Relaxed point defects in HgCa2Se3Ba6O18 (Immm)

Each is one defect in a periodic cell, named by the atoms that it adds and removes. Nearby atoms may have rearranged, and its site needn't be the most stable one. Unless it was free, the lattice is the bulk crystal's, which may come from another functional.

Se in place of one Ca atom (Ba12Ca3Hg2O36Se7, charge +3, atomic moments summing to 0.9 μB), loosely relaxed in r2SCAN:
60
Lattice="5.8145 0 8.2195 -5.8145 0 8.2195 -2.9073 -8.7271 4.1097" pbc="T T T"
O -0.03 -0.023 2.375
O -1.702 -4.171 4.113
Se -2.758 -2.761 4.105
O -1.565 -1.543 4.115
O 1.283 -1.228 4.106
O -0.011 -0.004 5.836
O 0.02 -5.709 5.879
O -2.953 -2.964 5.853
Ba -2.933 -5.744 6.059
Ba -0.088 -2.863 6.125
Ba -2.93 -0.066 6.159
Se 2.931 -2.986 8.005
Se -2.735 -8.542 8.207
O -4.153 -7.446 8.228
O -1.527 -7.334 8.192
Ca 0.02 -5.715 8.218
O -4.213 -4.189 8.236
O -1.618 -4.17 8.232
O -4.308 -1.452 8.206
O -1.568 -1.484 8.178
Hg 0.068 -0.088 8.224
O 1.691 -4.209 8.268
O 4.154 -1.758 8.281
O 1.692 -1.746 8.275
Se -2.909 -2.955 8.372
O -2.918 -2.862 10.084
Ba 0.023 -8.707 10.342
Ba -2.87 -5.836 10.296
Ba -5.89 -2.866 10.273
Ba 2.924 -0.056 10.279
Ba 2.906 -5.742 10.387
Ba 0.112 -2.899 10.364
O -0.035 -5.895 10.516
O -5.816 -5.74 10.55
O 2.855 -2.97 10.592
O 0.064 -0.045 10.604
Hg 2.884 -8.701 12.324
O -1.35 -7.181 12.307
O 1.279 -7.237 12.334
O -4.441 -7.084 12.33
O -7.071 -6.93 12.345
Se -5.656 -5.879 12.323
Se -0.044 -5.839 12.331
O -1.351 -4.589 12.322
O 1.216 -4.639 12.344
O -4.615 -4.452 12.306
Ca -2.893 -2.883 12.309
O 1.63 -1.726 12.334
O -1.267 -1.25 12.315
O -0.057 -5.907 14.145
O 0.04 -0.069 14.054
Ba -5.825 -8.724 14.29
Ba -2.843 -5.857 14.343
Ba 0.109 -2.895 14.322
O -2.904 -2.971 14.52
Se -3.058 -8.57 16.443
O -4.262 -7.361 16.424
Ca -0.002 -5.847 16.438
O -1.636 -7.488 16.452
O -1.653 -4.236 16.465

Se in place of one Hg atom (Ba12Ca4HgO36Se7, charge +4), loosely relaxed in r2SCAN:
60
Lattice="5.8145 0 8.2195 -5.8145 0 8.2195 -2.9073 -8.7271 4.1097" pbc="T T T"
O 0 -0.018 2.371
O -1.293 -4.588 4.11
Ca -2.896 -2.908 4.102
Se -0.016 -0.016 4.115
O -1.3 -1.306 4.174
O 1.266 -1.29 4.194
O -0.045 -5.831 5.86
O -0.048 -0.011 6.047
Ba -2.914 -5.969 6.086
Ba -0.016 -2.853 6.14
Ba -2.926 -0.016 6.188
Ba 2.915 -0.017 6.215
O -2.953 -2.955 6.447
Ca -0.001 -5.967 8.195
Ca -5.804 -5.852 8.211
O -1.556 -4.323 8.23
O 1.572 -4.335 8.181
O -4.201 -4.172 8.223
Se -2.777 -3.131 8.207
Se 2.783 -3.129 8.2
O -1.736 -1.696 8.204
O 1.733 -1.705 8.202
O -4.594 -1.246 8.231
O 4.571 -1.246 8.243
Hg -0.005 -0.016 8.155
O -4.207 -7.454 8.28
O -1.642 -7.469 8.301
O 2.937 -2.958 9.971
O -2.952 -2.925 9.969
Ba -3.042 -0.017 10.148
Ba -2.923 -5.906 10.25
Ba 0.014 -2.911 10.225
Ba -5.821 -2.787 10.195
Ba 3.038 -0.018 10.183
Ba 2.922 -5.912 10.324
O 0.065 -0.027 10.324
O 0.06 -5.827 10.549
O -5.861 -5.81 10.558
Se 0.023 -0.018 12.061
O -7.5 -7.512 12.345
O -4.642 -7.064 12.319
O -1.174 -7.056 12.318
Se -5.684 -5.629 12.318
Se -0.124 -5.632 12.311
O 1.297 -4.583 12.308
O -4.464 -4.436 12.337
O -1.336 -4.426 12.288
Ca -2.909 -2.794 12.305
O -1.218 -1.255 12.272
O 1.259 -1.265 12.304
O 1.663 -7.509 12.355
O 0.03 -5.799 14.081
Ba -2.894 -5.849 14.334
Ba 0.015 -2.846 14.434
O -0.024 -0.011 14.473
O -2.846 -2.939 14.658
Se -0.011 -0.015 16.188
O -4.125 -7.506 16.373
O -1.649 -7.494 16.405
O -1.609 -4.176 16.42

Se in place of one Hg atom (Ba12Ca4HgO36Se7, charge +2), loosely relaxed in r2SCAN:
60
Lattice="5.8145 0 8.2195 -5.8145 0 8.2195 -2.9073 -8.7271 4.1097" pbc="T T T"
O 0.015 -0.016 1.867
O -1.284 -4.579 4.098
O -1.246 -1.236 4.075
O 1.24 -1.212 4.081
Se -2.898 -8.538 4.257
O -0.036 -5.8 5.875
Ba -2.91 -5.789 6.174
Ba -3.004 -0.038 6.238
Ba -0.001 -2.879 6.258
Ba 3.01 -0.024 6.256
O -2.866 -2.975 6.388
O -4.16 -7.469 8.172
O -1.669 -7.457 8.193
Ca 0.01 -5.845 8.226
O -4.167 -4.272 8.231
O -1.597 -4.245 8.241
O 1.6 -4.236 8.209
Se -2.891 -2.967 8.229
Se 2.897 -2.964 8.22
O -4.147 -1.719 8.206
O -1.59 -1.655 8.215
O 4.147 -1.704 8.221
O 1.588 -1.649 8.223
Se -2.914 -8.707 8.409
O 2.888 -2.972 10.049
O -2.93 -8.692 10.129
O -2.887 -2.954 10.055
Ba -5.823 -2.829 10.174
Ba 0.012 -2.842 10.237
Ba -2.888 -0.022 10.227
Ba 2.897 -0.037 10.241
Ba -2.907 -5.773 10.262
Ba 2.911 -5.847 10.262
O -5.835 -5.821 10.558
O 0.032 -5.826 10.571
O -7.401 -7.426 12.327
O 1.608 -7.424 12.338
O -4.627 -7.068 12.333
O -1.177 -7.08 12.333
Se -5.689 -5.635 12.326
Se -0.126 -5.638 12.341
O 1.28 -4.58 12.332
O -1.353 -4.454 12.329
O -4.475 -4.437 12.324
Ca 2.901 -2.896 12.323
Ca -2.905 -2.799 12.336
O -1.282 -1.265 12.283
O 1.3 -1.286 12.288
Hg -2.905 -8.705 12.386
O 0.031 -5.808 14.1
Ba -2.904 -5.82 14.442
Ba 0.002 -2.782 14.469
O -2.892 -8.697 14.587
O -2.941 -2.942 14.61
Se -2.899 -8.714 16.43
O -4.195 -7.422 16.403
O -1.606 -7.429 16.406
Ca -0.008 -5.831 16.433
O -1.637 -4.258 16.424
O -2.903 -8.725 18.193

Se in place of one Hg atom (Ba12Ca4HgO36Se7, charge +5, atomic moments summing to 0.9 μB), loosely relaxed in r2SCAN:
60
Lattice="5.8145 0 8.2195 -5.8145 0 8.2195 -2.9073 -8.7271 4.1097" pbc="T T T"
O -0.004 -0.016 2.368
O -1.302 -4.611 4.112
Ca -2.898 -2.918 4.102
Se -0.015 -0.015 4.113
O -1.299 -1.305 4.172
O 1.265 -1.289 4.187
O -0.046 -5.839 5.859
O -0.045 -0.014 6.023
Ba -2.912 -5.939 6.136
Ba -0.016 -2.862 6.142
Ba -2.898 -0.016 6.152
Ba 2.882 -0.016 6.176
O -2.957 -2.946 6.45
Hg -0.001 -0.016 8.14
Ca -0.001 -5.959 8.198
Ca -5.806 -5.841 8.21
O -1.557 -4.315 8.227
O 1.572 -4.328 8.175
O -4.208 -4.149 8.223
Se -2.774 -3.123 8.209
Se 2.78 -3.125 8.197
O -1.757 -1.675 8.205
O 1.757 -1.684 8.203
O -4.206 -7.454 8.28
O -1.642 -7.469 8.296
O -4.615 -1.226 8.259
O 4.598 -1.23 8.269
O 2.94 -2.955 9.967
O -2.953 -2.92 9.969
Ba 0.014 -2.913 10.216
Ba -5.819 -2.818 10.247
Ba -3.018 -0.017 10.199
Ba 3.015 -0.016 10.231
Ba -2.923 -5.897 10.252
Ba 2.922 -5.88 10.283
O 0.047 -0.021 10.312
O 0.068 -5.835 10.549
O -5.865 -5.816 10.559
Se 0.02 -0.017 12.043
O -4.664 -7.084 12.316
O -1.151 -7.076 12.316
Se -5.682 -5.636 12.319
Se -0.128 -5.635 12.307
O 1.304 -4.602 12.308
O -4.466 -4.443 12.336
O -1.336 -4.432 12.284
Ca -2.908 -2.801 12.308
O -1.219 -1.253 12.27
O 1.256 -1.262 12.291
O -7.522 -7.535 12.368
O 1.692 -7.531 12.379
O 0.032 -5.803 14.076
Ba -2.893 -5.848 14.324
Ba 0.016 -2.88 14.392
O -0.022 -0.016 14.483
O -2.839 -2.928 14.659
Se -0.013 -0.017 16.172
O -4.126 -7.507 16.375
O -1.652 -7.496 16.397
O -1.602 -4.156 16.419

One Hg vacancy (Ba30Ca10Hg4O90Se15, charge -2), relaxed in r2SCAN:
149
Lattice="8.7218 8.7271 4.1097 8.7218 -8.7271 4.1097 11.6291 0 -8.2195" pbc="T T T"
O 14.554 -2.951 -6.392
O 14.553 2.952 -6.392
Ba 14.425 0 -6.275
O 11.631 0 -5.874
O 18.688 -7.039 -4.11
Se 17.448 -5.774 -4.109
O 16.152 -4.5 -4.107
O 18.718 -4.481 -4.108
Ca 14.534 -2.893 -4.119
O 10.336 -1.291 -4.08
O 12.924 -1.291 -4.08
O 16.157 -1.285 -4.104
O 18.733 -1.283 -4.102
Se 5.814 0 -4.11
Se 11.63 0 -4.114
Se 17.437 0 -4.113
O 10.336 1.291 -4.081
O 12.924 1.292 -4.08
O 16.157 1.285 -4.105
O 18.733 1.283 -4.103
Ca 14.534 2.893 -4.119
O 16.152 4.5 -4.106
O 18.718 4.482 -4.107
Se 17.448 5.774 -4.109
O 18.687 7.039 -4.11
O 17.426 -5.777 -2.279
O 5.812 0 -2.293
O 11.628 0 -2.273
O 17.443 0 -2.285
O 23.254 0 -2.296
O 17.427 5.778 -2.279
Ba 20.351 -5.944 -2.144
Ba 14.548 -5.849 -2.076
Ba 11.628 -2.886 -2.051
Ba 11.628 2.886 -2.05
Ba 14.548 5.849 -2.076
Ba 20.351 5.944 -2.144
Ba 17.451 -2.902 -2.045
Ba 23.264 -2.894 -2.04
Ba 8.719 0 -2.031
Ba 14.531 0 -2.037
Ba 20.356 0 -2.023
Ba 17.45 2.902 -2.045
Ba 23.264 2.894 -2.04
Ba 2.798 0 -1.949
O 8.721 -2.939 -1.817
O 14.542 -2.936 -1.82
O 20.353 -2.937 -1.823
O 8.72 2.937 -1.816
O 14.542 2.934 -1.819
O 20.351 2.936 -1.823
O 13.248 -7.442 -0.003
O 15.825 -7.441 0.001
Ca 11.627 -5.837 0.004
Ca 17.447 -5.837 -0.005
O 7.435 -4.225 0.001
O 10.008 -4.226 0.002
O 13.251 -4.222 -0.006
O 15.822 -4.222 0.006
O 19.066 -4.227 -0.002
O 21.639 -4.224 -0.001
Se 8.72 -2.966 0.007
Se 14.537 -2.957 -0.001
Se 20.353 -2.966 -0.008
O 4.22 -1.656 -0.001
O 10.008 -1.652 0.002
O 19.064 -1.652 -0.005
O 24.852 -1.656 -0.002
O 7.437 -1.648 0
O 13.25 -1.649 -0.006
O 15.822 -1.649 0.002
O 21.635 -1.647 -0.003
Hg 5.802 0 0
Hg 11.626 0 0.001
Hg 17.447 0 -0.002
Hg 23.271 0 -0.001
O 7.438 1.647 0.002
O 13.25 1.648 -0.003
O 15.823 1.649 0.005
O 21.636 1.648 -0.001
O 4.221 1.656 0.001
O 10.009 1.652 0.004
O 19.064 1.652 -0.003
O 24.853 1.656 0
Se 8.72 2.966 0.007
Se 14.536 2.957 0
Se 20.352 2.966 -0.008
O 7.434 4.224 0
O 10.007 4.226 0.001
O 13.251 4.222 -0.007
O 15.822 4.222 0.005
O 19.065 4.226 -0.003
O 21.638 4.225 -0.002
Ca 11.626 5.837 0.004
Ca 17.446 5.837 -0.005
O 13.248 7.441 -0.002
O 15.825 7.442 0.002
O 8.721 -2.936 1.822
O 14.531 -2.935 1.819
O 20.353 -2.937 1.815
O 8.72 2.937 1.822
O 14.53 2.936 1.819
O 20.352 2.939 1.815
Ba 26.275 0 1.948
Ba 5.809 -2.894 2.039
Ba 11.623 -2.902 2.044
Ba 17.445 -2.886 2.049
Ba 8.717 0 2.022
Ba 14.542 0 2.036
Ba 20.354 0 2.03
Ba 5.809 2.894 2.039
Ba 11.623 2.902 2.044
Ba 17.445 2.886 2.049
Ba 8.722 -5.944 2.143
Ba 14.525 -5.849 2.075
Ba 14.525 5.849 2.075
Ba 8.722 5.944 2.143
O 11.646 -5.778 2.278
O 5.818 -0.001 2.296
O 11.63 0 2.285
O 17.445 -0.001 2.272
O 23.26 -0.001 2.292
O 11.647 5.777 2.278
O 10.386 -7.04 4.109
Se 11.625 -5.774 4.108
O 10.355 -4.482 4.107
O 12.921 -4.5 4.106
Ca 8.722 -2.909 4.109
Ca 14.539 -2.894 4.118
O 10.34 -1.283 4.102
O 12.916 -1.285 4.105
O 16.149 -1.292 4.079
O 18.737 -1.291 4.079
Se 11.635 0 4.112
Se 17.443 0 4.113
O 10.34 1.283 4.102
O 12.916 1.285 4.104
O 16.149 1.291 4.079
O 18.737 1.291 4.079
Ca 8.722 2.908 4.11
Ca 14.539 2.893 4.118
O 10.355 4.481 4.107
O 12.921 4.5 4.107
Se 11.625 5.774 4.108
O 10.385 7.039 4.109
O 17.442 0 5.874
Ba 14.648 0 6.274
O 14.52 -2.952 6.391
O 14.519 2.951 6.391
